Relaxed crystal structures

Ru2Si3 (P-4c2), relaxed in HSE06:
{"group": "P-4c2", "cell": {"a": 5.537, "c": 8.824}, "sites": [["Ru", "2a", 0, 0, 0.25], ["Ru", "2d", 0.5, 0.5, 0], ["Ru", "4i", 0, 0.5, 0.1269], ["Si", "4e", 0.3286, 0.3286, 0.25], ["Si", "8j", 0.1449, 0.2924, 0.9094]]}

Os2Si3 (P-4c2), relaxed in HSE06:
{"group": "P-4c2", "cell": {"a": 5.595, "c": 8.855}, "sites": [["Os", "2a", 0, 0, 0.25], ["Os", "2d", 0.5, 0.5, 0], ["Os", "4i", 0, 0.5, 0.1276], ["Si", "4e", 0.3308, 0.3308, 0.25], ["Si", "8j", 0.1439, 0.2937, 0.9091]]}

Os2Ge3 (P-4c2), relaxed in HSE06:
{"group": "P-4c2", "cell": {"a": 5.751, "c": 9.263}, "sites": [["Os", "2a", 0, 0, 0.25], ["Os", "2d", 0.5, 0.5, 0], ["Os", "4i", 0, 0.5, 0.1235], ["Ge", "4e", 0.3288, 0.3288, 0.25], ["Ge", "8j", 0.1492, 0.2824, 0.9149]]}

Os2Sn3 (P-4c2), relaxed in HSE06:
{"group": "P-4c2", "cell": {"a": 6.197, "c": 9.937}, "sites": [["Os", "2a", 0, 0, 0.25], ["Os", "2d", 0.5, 0.5, 0], ["Os", "4i", 0, 0.5, 0.1241], ["Sn", "4e", 0.3228, 0.3228, 0.25], ["Sn", "8j", 0.1556, 0.279, 0.9161]]}

Ru2Ge3 (P-4c2), relaxed in HSE06:
{"group": "P-4c2", "cell": {"a": 5.706, "c": 9.231}, "sites": [["Ru", "2a", 0, 0, 0.25], ["Ru", "2d", 0.5, 0.5, 0], ["Ru", "4i", 0, 0.5, 0.123], ["Ge", "4e", 0.3263, 0.3263, 0.25], ["Ge", "8j", 0.1511, 0.2815, 0.9149]]}

OsP2 (Pnnm), relaxed in HSE06:
{"group": "Pnnm", "cell": {"a": 5.085, "b": 5.89, "c": 2.911}, "sites": [["Os", "2a", 0, 0, 0], ["P", "4g", 0.1625, 0.3729, 0]]}

OsAs2 (Pnnm), relaxed in HSE06:
{"group": "Pnnm", "cell": {"a": 5.404, "b": 6.19, "c": 3.009}, "sites": [["Os", "2a", 0, 0, 0], ["As", "4g", 0.17, 0.3666, 0]]}
